Relaxed structures from a DFT study of interstitial H in amorphous In-Ga-Zn oxide (In:Ga:Zn = 2:1:1)

They can include metastable forms and reference structures, such as a clean host or a free molecule. Learned potentials proposed many of the starting structures, and made any amorphous part.

A periodic cell (Ga18HIn36O99Zn18, charge -1), relaxed in HSE06:
172
Lattice="13.1053 0 0 0 13.1053 0 0 0 13.1053" pbc="T T T"
O 4.879 11.328 0.074
O 2.108 2.107 0.243
O 2.374 5.592 0.311
O 10.537 6.778 0.326
O 8.996 4.38 0.397
In 11.111 4.671 0.413
In 2.794 11.011 0.435
Zn 11.721 11.52 0.494
O 6.486 0.483 0.571
O 12.356 1.116 0.6
In 8.562 0.058 0.723
Ga 1.02 0.647 0.709
In 4.463 5.512 0.775
In 8.053 6.316 0.773
O 7.814 8.383 1.043
Ga 8.924 9.882 0.971
In 5.668 2.333 1.089
O 1.816 9.337 1.223
In 1.014 6.923 1.258
O 4.86 8.652 1.536
O 12.709 5.405 1.554
O 10.326 12.434 1.609
O 6.264 5.804 1.823
In 5.455 12.056 1.992
O 12.625 11.178 2.121
O 4.301 1.223 2.211
In 10.997 1.338 2.168
O 8.915 1.577 2.192
In 2.583 2.558 2.274
O 10.921 3.482 2.318
O 12.626 8.098 2.342
Ga 0.419 9.668 2.385
O 3.541 11.177 2.434
O 1.51 0.342 2.474
O 6.882 3.135 2.491
In 8.861 3.832 2.525
O 3.896 4.206 2.487
In 10.625 7.681 2.497
O 9.861 9.631 2.542
O 7.046 10.722 2.45
O 9.235 6.089 2.702
O 2.344 7.132 2.812
In 6.547 8.698 2.756
O 0.609 2.864 2.941
In 3.259 8.974 2.892
In 12.557 4.448 3.345
In 10.925 11.345 3.367
O 6.29 0.036 3.579
Zn 3.05 5.591 3.6
Zn 7.46 1.557 3.719
In 5.883 4.507 3.733
Zn 2.257 11.995 3.702
O 1.473 9.882 3.949
O 11.61 0.535 3.975
Ga 4.574 1.106 4.098
Zn 7.6 11.643 4.103
In 0.498 1.172 4.218
O 4.786 9.108 4.31
O 2.766 2.035 4.392
O 4.714 6.012 4.446
O 7.027 7.665 4.45
O 7.975 4.503 4.574
O 10.358 7.802 4.701
O 9.401 11.807 4.66
O 5.557 2.507 4.758
In 8.667 6.492 4.824
O 3.883 12.652 4.832
O 1.819 4.986 5.017
O 11.942 10.389 5.043
O 8.717 1.762 5.113
O 11.708 5.033 5.065
Zn 10.042 0.439 5.296
Ga 5.183 7.547 5.308
O 1.113 12.599 5.323
Ga 0.357 9.357 5.355
Zn 4.732 10.825 5.351
Ga 2.122 3.252 5.626
O 6.609 10.958 5.615
O 0.363 7.504 5.657
O 0.389 2.599 5.837
Zn 10.365 9.513 5.768
O 3.159 7.69 6.144
H 5.752 4.568 6.181
Ga 1.873 6.424 6.185
In 11.536 6.804 6.288
In 8.213 3.29 6.382
Zn 5.127 3.006 6.653
In 12.072 3.785 6.704
In 2.848 12.801 6.71
O 9.533 6.234 6.799
O 3.465 10.824 6.769
In 12.857 12.106 6.923
O 11.002 0.097 6.999
O 3.202 3.004 7.036
O 5.813 7.327 6.977
O 0.71 10.16 7.004
Ga 7.508 10.714 7.109
O 10.153 3.223 7.207
O 9.303 10.265 7.195
O 11.207 8.545 7.431
O 6.76 2.155 7.509
In 2.542 9.143 7.494
Zn 5.83 5.549 7.648
Zn 6.288 0.34 7.82
O 1.145 0.323 7.875
O 4.398 0.417 7.893
O 2.09 5.378 7.874
O 12.323 5.522 7.909
O 7.602 4.631 8
O 7.756 12.285 8.093
Zn 10.701 1.708 8.182
O 0.989 7.917 8.412
Ga 8.99 5.694 8.473
Zn 5.443 8.431 8.474
O 6.913 9.655 8.467
In 9.952 12.02 8.477
O 12.425 2.744 8.675
Ga 3.136 3.928 8.703
O 4.966 4.1 8.711
In 9.59 8.801 8.808
In 12.624 9.322 8.829
O 12.021 11.371 8.785
Ga 0.766 6.194 8.875
Ga 0.761 1.633 9.094
O 3.78 9.185 9.126
Zn 6.65 3.26 9.171
O 8.347 7.271 9.285
Zn 3.516 0.539 9.584
O 2.35 2.42 9.647
O 9.979 0.751 9.66
O 5.552 6.771 9.665
O 9.808 4.927 9.931
O 9.254 10.612 9.949
In 11.717 4.297 9.959
O 2.445 12.023 9.991
O 11.195 8.387 10.148
In 7.159 10.863 10.14
Ga 3.597 10.634 10.192
O 0.22 5.438 10.444
O 5.194 11.466 10.375
O 0.094 0.879 10.621
O 3.216 4.665 10.638
O 2.429 7.124 10.614
O 0.667 9.856 10.568
O 7.719 2.808 10.667
Ga 4.107 6.35 10.717
Ga 7.066 7.275 10.658
Ga 8.534 1.185 10.762
In 0.452 11.925 10.774
O 7.375 12.892 10.851
O 4.351 1.199 11.194
O 6.703 9.013 11.266
Ga 1.688 8.587 11.397
Zn 8.569 4.365 11.478
In 3.257 2.838 11.746
Zn 1.625 5.6 11.697
Zn 9.977 11.042 11.655
In 11.506 1.232 11.782
O 7.659 6.061 11.841
O 11.629 12.1 11.78
O 11.495 3.425 11.854
O 3.208 9.665 11.852
In 5.581 12.866 11.889
In 11.479 8.071 12.131
O 9.502 1.161 12.336
O 4.809 6.905 12.324
O 0.414 7.718 12.465
In 5.2 8.976 12.676
O 1.338 12.232 12.809
O 4.818 3.627 12.915
O 8.415 11.251 12.947
O 10.609 9.734 13.005

A periodic cell (Ga18HIn36O99Zn18, charge -1), relaxed in r2SCAN:
172
Lattice="13.1053 0 0 0 13.1053 0 0 0 13.1053" pbc="T T T"
O 4.992 11.26 0.137
O 2.165 2.152 0.351
O 9.01 4.394 0.385
In 11.158 4.661 0.427
O 10.534 6.77 0.432
In 2.849 10.995 0.439
O 12.386 0.939 0.491
Zn 11.9 11.918 0.491
O 2.607 5.813 0.608
O 6.487 0.533 0.662
Ga 1.103 0.64 0.709
In 4.745 5.499 0.703
In 8.603 0.142 0.773
In 8.178 6.39 0.767
O 7.666 8.461 1.002
Ga 8.884 9.909 0.974
In 5.56 2.389 1.241
O 1.87 9.244 1.28
In 1.008 6.961 1.388
O 12.855 5.309 1.498
O 4.832 8.461 1.632
O 10.374 12.519 1.618
O 6.454 5.709 1.87
O 12.611 11.201 2.093
In 5.463 12.169 2.073
In 11.211 1.453 2.229
O 9.059 1.628 2.25
O 10.895 3.601 2.325
O 12.62 8.148 2.343
O 4.29 1.156 2.352
In 2.451 2.556 2.449
O 4.186 4.003 2.355
Ga 0.43 9.722 2.353
O 3.595 11.158 2.434
O 1.569 0.249 2.471
In 8.831 3.868 2.482
O 7.027 10.764 2.502
In 10.618 7.722 2.589
O 9.803 9.661 2.564
O 0.133 2.391 2.719
O 6.918 3.006 2.651
O 9.208 6.132 2.776
In 6.554 8.738 2.856
In 3.288 9.025 2.966
Zn 3.203 5.468 3.206
In 12.707 4.31 3.346
O 2.199 7.142 3.26
In 10.904 11.415 3.349
O 6.322 0.082 3.729
Zn 7.67 1.431 3.678
O 1.741 4.319 3.721
Zn 2.337 12.017 3.707
In 5.913 4.445 3.81
O 1.488 10.011 3.915
O 11.562 0.409 4.052
Ga 4.575 1.163 4.238
Zn 7.604 11.646 4.157
In 0.486 1.058 4.315
O 4.873 9.165 4.315
O 2.665 1.951 4.504
O 4.599 5.866 4.524
O 6.931 7.553 4.503
O 7.908 4.493 4.708
O 10.284 7.918 4.752
O 9.394 11.671 4.764
In 8.656 6.482 4.882
O 3.92 12.632 4.896
O 11.705 5.134 4.98
O 5.391 2.626 5.052
Ga 1.75 6.933 5.11
O 8.693 1.609 5.243
O 11.921 10.648 5.173
Ga 5.064 7.505 5.284
O 0.151 7.823 5.309
Ga 0.341 9.648 5.346
Zn 10.058 0.327 5.394
Zn 4.782 10.839 5.432
O 1.136 12.491 5.384
Ga 1.985 3.529 5.496
O 0.253 2.745 5.617
Zn 10.325 9.649 5.742
O 6.66 10.897 5.657
O 3.122 7.917 5.808
O 1.543 5.407 6.109
In 11.578 6.863 6.237
In 8.135 3.188 6.42
In 11.969 3.839 6.632
O 9.59 6.228 6.805
In 2.834 12.787 6.758
O 3.586 10.848 6.915
Zn 4.802 2.568 6.954
O 2.913 3.125 7.029
O 5.565 7.265 7.007
In 12.84 12.086 7.005
O 11.001 0.094 7.112
O 0.789 10.156 7.077
Ga 7.581 10.709 7.146
O 10.082 3.253 7.254
O 9.374 10.276 7.296
O 11.297 8.555 7.433
In 2.629 9.082 7.459
O 6.735 2.118 7.627
O 1.135 0.375 7.87
O 4.407 0.625 7.87
O 7.478 4.693 7.93
O 12.445 5.477 7.933
Zn 5.727 5.645 7.921
Zn 6.315 0.291 7.973
Ga 1.281 5.826 7.966
Zn 10.71 1.75 8.217
O 1.191 7.665 8.171
O 7.783 12.257 8.183
Ga 8.948 5.683 8.433
O 4.865 4.02 8.54
Zn 5.467 8.471 8.489
O 6.923 9.65 8.474
O 12.434 2.764 8.642
In 10.032 12.002 8.619
Ga 2.963 4.026 8.746
In 12.805 9.083 8.81
In 9.709 8.771 8.862
O 12.105 11.282 8.876
Ga 0.787 1.69 9.102
Zn 6.607 3.304 9.194
O 8.338 7.291 9.229
O 3.787 9.108 9.181
Zn 3.499 0.527 9.622
O 10.03 0.796 9.734
O 2.402 2.414 9.711
O 5.607 6.744 9.673
In 11.787 4.414 9.884
O 9.83 4.953 9.866
O 2.454 11.983 9.908
H 1.113 4.941 10.022
O 9.296 10.573 10.029
In 7.191 10.886 10.145
O 11.315 8.228 10.154
Ga 3.62 10.603 10.207
O 5.202 11.502 10.358
O 0.763 9.767 10.517
O 0.12 0.864 10.594
O 7.742 2.889 10.636
Ga 7.127 7.316 10.673
In 0.42 11.871 10.656
Ga 8.53 1.251 10.787
O 3.363 4.687 10.813
O 0.493 4.924 10.778
Ga 4.18 6.396 10.792
O 2.499 7.103 10.8
O 7.372 12.957 10.829
O 4.311 1.102 11.268
O 6.751 9.051 11.259
Zn 8.676 4.386 11.478
Ga 1.739 8.577 11.497
In 11.489 1.275 11.678
O 11.628 12.078 11.725
In 3.328 2.819 11.795
O 11.38 3.467 11.782
O 7.806 6.121 11.826
Zn 9.987 11.05 11.758
O 3.26 9.674 11.897
Zn 1.803 5.652 11.98
In 5.638 12.844 11.961
In 11.482 8.051 12.185
O 5.052 6.945 12.317
O 9.498 1.227 12.355
O 0.433 7.665 12.52
O 5.004 3.609 12.828
In 5.396 9.012 12.835
O 1.374 12.201 12.788
O 10.453 9.622 12.981
O 8.388 11.327 12.985

A periodic cell (Ga18HIn36O99Zn18, charge -1), relaxed in HSE06:
172
Lattice="13.1053 0 0 0 13.1053 0 0 0 13.1053" pbc="T T T"
O 4.955 11.289 0.137
O 2.172 2.162 0.357
O 9.024 4.402 0.366
In 11.171 4.658 0.415
O 10.563 6.751 0.418
O 12.394 0.956 0.498
In 2.833 11.005 0.453
Zn 11.921 11.938 0.51
O 2.611 5.824 0.618
O 6.497 0.52 0.667
Ga 1.109 0.656 0.72
In 4.744 5.465 0.696
In 8.62 0.134 0.769
In 8.175 6.377 0.764
Ga 8.95 9.871 0.965
O 7.756 8.427 1.069
In 5.576 2.368 1.257
O 1.872 9.254 1.292
In 1.012 6.953 1.394
O 12.861 5.304 1.492
O 4.843 8.513 1.611
O 10.394 12.542 1.631
O 6.448 5.708 1.847
O 12.611 11.181 2.102
In 5.464 12.152 2.07
In 11.213 1.453 2.236
O 9.058 1.629 2.238
O 4.28 1.166 2.341
O 10.9 3.594 2.299
O 12.623 8.126 2.344
In 8.843 3.854 2.434
O 4.187 4.009 2.355
Ga 0.425 9.703 2.363
O 3.587 11.164 2.436
O 1.557 0.26 2.479
In 2.455 2.567 2.453
O 6.987 10.755 2.544
O 6.933 3.027 2.639
In 10.62 7.706 2.592
O 9.868 9.659 2.554
O 0.129 2.398 2.731
O 9.224 6.104 2.773
In 6.554 8.732 2.834
In 3.292 9.034 2.956
Zn 3.203 5.471 3.222
In 12.707 4.313 3.329
O 2.205 7.156 3.265
In 10.91 11.422 3.351
O 6.311 0.097 3.706
Zn 7.667 1.445 3.68
O 1.735 4.32 3.716
Zn 2.322 12.022 3.705
In 5.913 4.441 3.804
O 1.479 10.005 3.92
O 11.566 0.424 4.051
Ga 4.567 1.16 4.22
Zn 7.576 11.645 4.183
In 0.483 1.071 4.318
O 4.861 9.152 4.311
O 2.65 1.957 4.491
O 4.62 5.873 4.509
O 6.939 7.574 4.491
O 7.875 4.507 4.736
O 10.271 7.899 4.747
O 9.386 11.681 4.739
In 8.642 6.478 4.867
O 3.905 12.642 4.89
O 5.371 2.626 5.024
O 11.732 5.128 4.972
Ga 1.748 6.951 5.113
O 8.688 1.617 5.247
O 11.905 10.636 5.165
Ga 5.071 7.504 5.282
O 0.144 7.825 5.322
Ga 0.326 9.65 5.346
Zn 10.054 0.326 5.387
Zn 4.763 10.831 5.429
O 1.115 12.51 5.395
Ga 1.974 3.533 5.489
O 0.255 2.74 5.636
Zn 10.321 9.638 5.748
O 6.631 10.965 5.715
O 3.12 7.915 5.829
O 1.556 5.418 6.101
In 11.563 6.857 6.224
In 8.155 3.203 6.417
In 11.969 3.842 6.622
In 2.827 12.792 6.742
O 9.585 6.21 6.789
Zn 4.801 2.579 6.933
O 3.54 10.851 6.891
O 2.919 3.135 7.01
O 5.566 7.265 7.005
In 12.845 12.089 7.022
O 11 0.071 7.112
O 0.767 10.155 7.075
O 10.098 3.231 7.233
Ga 7.569 10.705 7.179
O 9.357 10.261 7.304
O 11.284 8.535 7.441
In 2.608 9.089 7.454
O 6.732 2.135 7.593
O 4.401 0.616 7.848
Zn 6.324 0.301 7.907
O 1.142 0.365 7.881
O 7.491 4.696 7.947
O 12.444 5.468 7.913
Zn 5.742 5.65 7.935
Ga 1.273 5.832 7.951
Zn 10.722 1.734 8.213
O 1.185 7.671 8.179
O 7.775 12.257 8.205
Ga 8.957 5.697 8.431
O 4.856 4.031 8.549
Zn 5.448 8.467 8.49
O 6.901 9.655 8.502
O 12.433 2.761 8.65
In 10.025 11.994 8.616
Ga 2.952 4.016 8.723
In 12.8 9.082 8.803
In 9.723 8.779 8.879
O 12.096 11.275 8.875
Ga 0.782 1.684 9.106
Zn 6.612 3.294 9.178
O 8.356 7.303 9.243
O 3.771 9.142 9.162
Zn 3.498 0.539 9.608
O 10.012 0.778 9.718
O 2.393 2.416 9.707
O 5.607 6.753 9.689
In 11.793 4.401 9.88
O 9.848 4.957 9.853
O 2.45 11.999 9.94
H 1.103 4.955 10.03
O 9.288 10.574 10.03
O 11.326 8.244 10.159
Ga 3.614 10.62 10.205
In 7.185 10.883 10.163
O 5.203 11.491 10.387
O 0.772 9.771 10.501
O 0.1 0.852 10.584
O 7.75 2.867 10.622
Ga 7.13 7.328 10.681
In 0.416 11.868 10.661
Ga 8.533 1.229 10.787
O 0.47 4.976 10.768
Ga 4.183 6.372 10.8
O 2.518 7.109 10.8
O 3.354 4.678 10.861
O 7.387 12.925 10.887
O 4.331 1.115 11.247
O 6.734 9.049 11.293
Zn 8.666 4.387 11.457
Ga 1.738 8.575 11.478
In 11.5 1.274 11.694
O 11.645 12.076 11.74
In 3.345 2.807 11.804
O 11.401 3.462 11.781
O 7.803 6.125 11.826
Zn 10.006 11.04 11.756
O 3.252 9.68 11.9
Zn 1.809 5.662 11.979
In 5.627 12.852 11.967
In 11.504 8.026 12.179
O 9.512 1.209 12.347
O 5.033 6.929 12.331
O 0.45 7.678 12.527
In 5.299 9.012 12.787
O 1.378 12.215 12.805
O 5.012 3.577 12.851
O 10.48 9.593 12.951
O 8.438 11.312 13.031

A periodic cell (Ga18HIn36O99Zn18, charge -1), relaxed in r2SCAN:
172
Lattice="13.1053 0 0 0 13.1053 0 0 0 13.1053" pbc="T T T"
O 4.888 11.434 0.104
O 2.11 2.105 0.23
O 2.102 5.496 0.198
Zn 11.62 11.434 0.348
O 12.324 1.037 0.432
In 10.992 4.723 0.352
O 6.442 0.572 0.458
O 10.162 6.918 0.546
In 2.88 10.957 0.452
In 8.438 12.949 0.597
Ga 1.003 0.641 0.66
O 8.876 4.338 0.651
Ga 8.884 9.778 0.708
In 4.196 5.641 0.971
In 7.962 6.33 0.967
O 7.546 8.448 0.977
In 5.754 2.443 1.118
In 0.993 6.959 1.343
O 1.831 9.315 1.258
O 10.228 12.297 1.421
O 12.484 5.598 1.649
O 4.855 8.809 1.638
In 10.907 1.281 1.942
O 6.116 5.828 1.938
O 8.832 1.426 1.984
O 12.537 11.221 2.01
In 5.385 12.239 2.027
O 4.397 1.289 2.277
In 2.6 2.558 2.259
O 10.903 3.418 2.253
Ga 0.402 9.778 2.331
O 1.528 0.375 2.425
O 12.641 8.184 2.369
O 9.726 9.605 2.384
O 2.72 6.972 2.55
In 10.616 7.659 2.526
O 6.972 10.91 2.515
O 3.539 11.237 2.49
O 6.928 3.124 2.642
O 3.832 4.248 2.61
O 0.606 2.898 2.838
In 8.932 3.838 2.866
O 9.14 6.052 2.886
In 6.528 8.905 2.904
In 3.226 8.999 2.947
In 12.499 4.416 3.331
In 10.795 11.33 3.255
Zn 7.654 1.407 3.556
O 6.277 0.146 3.726
Zn 2.29 12.081 3.72
O 11.588 0.511 3.763
In 5.841 4.537 3.768
Zn 3.048 5.612 3.853
O 1.473 9.982 3.895
In 0.436 1.196 4.112
Ga 4.628 1.236 4.199
Zn 7.545 11.714 4.214
O 2.773 2.066 4.376
O 4.688 9.117 4.422
O 6.905 7.681 4.501
O 9.364 12.016 4.577
O 8.998 2.147 4.724
O 10.32 7.885 4.665
O 7.795 4.634 4.793
O 4.688 5.825 4.858
In 8.595 6.589 4.937
O 3.925 12.733 4.898
O 5.496 2.645 5.031
O 11.508 4.999 4.994
O 11.918 10.514 4.992
Zn 10.132 0.619 5.145
O 1.697 4.995 5.069
Ga 0.341 9.455 5.276
O 1.143 12.679 5.287
Ga 5.059 7.535 5.418
O 0.295 7.628 5.378
Zn 4.734 10.9 5.388
Ga 2.077 3.246 5.619
O 6.614 10.739 5.597
O 0.32 2.585 5.74
Zn 10.43 9.532 5.75
O 2.994 7.667 6.058
In 11.59 6.843 6.152
In 8.214 3.256 6.348
Ga 1.57 6.439 6.299
In 12.135 3.879 6.702
O 9.603 6.371 6.84
In 12.852 12.165 6.822
In 2.892 12.922 6.755
O 11.024 0.25 6.868
Zn 5.046 2.446 6.916
O 0.766 10.21 6.929
O 3.573 10.951 6.911
O 3.032 2.832 7.09
O 5.771 7.384 7.087
O 9.269 10.174 7.084
O 10.135 3.365 7.22
Ga 7.478 10.675 7.152
O 13.065 5.699 7.32
O 11.258 8.527 7.417
In 2.628 9.193 7.421
O 7.003 2.061 7.601
O 7.903 12.363 7.745
O 1.177 0.296 7.915
O 4.553 0.633 7.935
O 2.557 5.503 7.945
Zn 5.882 5.7 7.917
O 7.679 4.726 8.012
Zn 10.748 1.809 8.137
O 5.113 3.958 8.334
O 1.07 7.927 8.284
In 9.928 12.069 8.278
Zn 6.463 0.31 8.355
Ga 9.287 5.525 8.457
O 12.418 2.839 8.619
Zn 5.541 8.5 8.634
O 7.076 9.647 8.632
O 11.935 11.364 8.591
Ga 3.27 3.92 8.655
In 9.528 8.756 8.697
In 12.691 9.359 8.71
Ga 0.721 1.701 9.014
Ga 1.331 6.297 9.018
Zn 6.791 3.311 9.12
O 3.797 9.122 9.145
O 8.581 7.07 9.447
Zn 3.491 0.725 9.574
O 10.032 0.784 9.583
O 2.283 2.519 9.665
O 5.563 6.693 9.762
O 9.315 10.67 9.821
H 1.01 4.107 9.924
O 2.685 12.09 10.02
In 11.294 4.541 10.097
O 0.508 4.927 10.085
O 11.203 8.682 10.212
Ga 3.706 10.582 10.227
O 0.824 9.915 10.385
O 7.158 13.088 10.386
O 3.501 4.599 10.507
O 5.364 11.266 10.493
O 0.135 0.895 10.554
Ga 8.537 1.161 10.643
O 2.261 7.014 10.601
In 7.378 10.73 10.554
O 7.8 2.856 10.651
Ga 7.177 7.063 10.684
Ga 4.043 6.322 10.836
In 0.708 11.995 10.787
Zn 10.775 10.508 11.015
O 4.397 1.362 11.148
O 6.81 8.785 11.291
Ga 1.701 8.635 11.381
In 11.43 1.123 11.585
O 11.834 11.968 11.636
O 11.061 3.249 11.734
In 3.251 2.969 11.809
O 11.888 5.791 11.787
In 5.509 12.906 11.804
Zn 0.843 5.762 11.904
O 3.235 9.625 11.854
Zn 8.19 4.045 12.015
O 7.609 5.891 11.979
O 9.422 0.894 12.213
In 11.374 7.813 12.158
O 4.619 6.946 12.451
O 0.423 7.826 12.477
O 8.035 11.083 12.732
In 5.464 8.883 12.839
O 10.533 9.676 12.819
O 1.457 12.233 12.801
O 4.767 3.756 13.051

A periodic cell (Ga18HIn36O99Zn18, charge -1), relaxed in HSE06:
172
Lattice="13.1053 0 0 0 13.1053 0 0 0 13.1053" pbc="T T T"
O 2.124 2.094 0.23
O 2.102 5.516 0.189
O 4.574 11.991 0.217
In 11.014 4.71 0.336
O 6.559 0.694 0.356
O 12.331 1.053 0.437
Zn 11.631 11.434 0.351
In 2.859 10.943 0.48
O 8.912 4.323 0.629
O 10.175 6.917 0.562
In 8.461 12.968 0.588
Ga 1.008 0.641 0.673
Ga 8.898 9.772 0.704
In 4.173 5.564 0.961
In 7.997 6.275 0.978
O 7.573 8.404 1.018
In 5.779 2.437 1.126
In 1.005 6.964 1.332
O 1.804 9.298 1.277
O 10.234 12.302 1.422
O 12.537 5.549 1.591
O 4.88 8.969 1.574
O 6.11 5.825 1.892
In 10.929 1.273 1.95
O 8.868 1.438 1.985
O 12.505 11.171 2.029
In 5.309 12.267 2.103
O 10.918 3.414 2.237
O 4.423 1.329 2.305
In 2.61 2.544 2.264
O 1.528 0.386 2.442
O 12.627 8.14 2.361
O 9.711 9.601 2.381
Ga 0.38 9.74 2.359
O 2.734 6.981 2.534
In 10.598 7.667 2.527
O 6.907 10.938 2.54
O 6.95 3.151 2.628
O 3.825 4.242 2.617
O 3.511 11.175 2.557
O 0.635 2.908 2.865
In 8.959 3.812 2.86
O 9.153 6.018 2.879
In 3.225 8.995 2.922
In 6.502 8.952 2.941
In 12.503 4.413 3.288
In 10.778 11.317 3.253
Zn 7.665 1.419 3.54
O 6.279 0.174 3.734
Zn 2.259 12.07 3.733
O 11.612 0.537 3.762
In 5.855 4.542 3.757
Zn 3.061 5.626 3.849
O 1.448 9.948 3.907
In 0.449 1.213 4.13
Ga 4.624 1.268 4.218
Zn 7.524 11.733 4.235
O 2.778 2.075 4.388
O 4.683 9.081 4.395
O 6.922 7.691 4.484
O 9.354 12.043 4.538
O 9.006 2.167 4.711
O 10.314 7.86 4.653
O 7.789 4.64 4.793
O 4.713 5.841 4.829
In 8.594 6.58 4.917
O 3.925 12.752 4.888
O 5.493 2.677 5.028
O 11.569 4.988 4.97
O 11.882 10.472 4.977
Zn 10.146 0.626 5.129
O 1.74 5.008 5.089
Ga 0.322 9.455 5.291
O 1.126 12.683 5.299
Ga 5.063 7.533 5.424
O 0.298 7.63 5.403
Zn 4.718 10.888 5.364
Ga 2.09 3.258 5.627
O 6.595 10.725 5.596
O 0.342 2.589 5.759
Zn 10.418 9.496 5.773
In 11.601 6.823 6.13
O 2.999 7.672 6.109
In 8.23 3.269 6.334
Ga 1.576 6.44 6.311
In 12.149 3.881 6.694
In 2.892 12.907 6.734
O 9.629 6.311 6.785
In 12.854 12.178 6.847
O 11.03 0.242 6.854
Zn 5.046 2.472 6.916
O 0.745 10.213 6.938
O 3.527 10.936 6.852
O 3.047 2.855 7.096
O 5.772 7.393 7.091
O 9.213 10.093 7.098
O 10.149 3.365 7.197
Ga 7.448 10.662 7.159
O 13.067 5.696 7.311
O 11.256 8.49 7.422
In 2.607 9.205 7.448
O 7.005 2.081 7.569
O 7.92 12.368 7.658
O 1.196 0.289 7.919
O 4.551 0.61 7.895
Zn 5.9 5.704 7.919
O 7.692 4.723 8.009
O 2.552 5.508 7.966
Zn 10.752 1.802 8.118
Zn 6.488 0.322 8.294
O 1.06 7.939 8.316
In 9.9 12.064 8.258
O 5.115 3.974 8.35
Ga 9.317 5.503 8.412
O 11.868 11.326 8.532
O 12.416 2.829 8.608
Zn 5.503 8.505 8.635
Ga 3.269 3.925 8.664
In 9.569 8.757 8.723
In 12.677 9.362 8.701
O 6.949 9.753 8.669
Ga 0.714 1.695 9.014
Ga 1.339 6.31 9.033
Zn 6.801 3.304 9.109
O 3.787 9.198 9.158
O 8.599 7.063 9.38
Zn 3.486 0.732 9.533
O 10.002 0.765 9.535
O 2.256 2.534 9.66
O 5.567 6.705 9.774
O 9.286 10.659 9.819
H 1.017 4.127 9.931
In 11.299 4.529 10.091
O 0.507 4.94 10.086
O 2.716 12.108 10.075
O 11.198 8.683 10.22
Ga 3.724 10.594 10.324
O 7.135 13.065 10.331
O 0.777 9.935 10.377
O 0.12 0.865 10.537
O 3.487 4.594 10.52
Ga 8.528 1.125 10.614
O 7.817 2.831 10.635
O 2.275 7.036 10.602
Ga 7.229 7.019 10.633
In 7.364 10.718 10.595
Ga 4.036 6.311 10.828
O 5.37 11.176 10.809
In 0.738 11.995 10.845
O 4.456 1.45 11.025
Zn 10.763 10.519 11.011
O 6.928 8.719 11.307
Ga 1.666 8.655 11.368
In 11.443 1.115 11.592
O 11.833 11.964 11.636
O 11.086 3.239 11.721
In 3.262 2.943 11.796
O 11.858 5.792 11.77
In 5.507 13.015 11.802
Zn 0.826 5.769 11.906
O 3.144 9.657 11.885
Zn 8.217 4.028 11.991
O 7.637 5.879 11.966
O 9.44 0.846 12.163
In 11.367 7.808 12.16
O 4.632 6.863 12.461
O 0.405 7.818 12.461
O 10.525 9.663 12.81
O 8.022 11.075 12.776
In 5.691 8.591 12.912
O 1.377 12.192 12.861
O 4.745 3.711 13.069
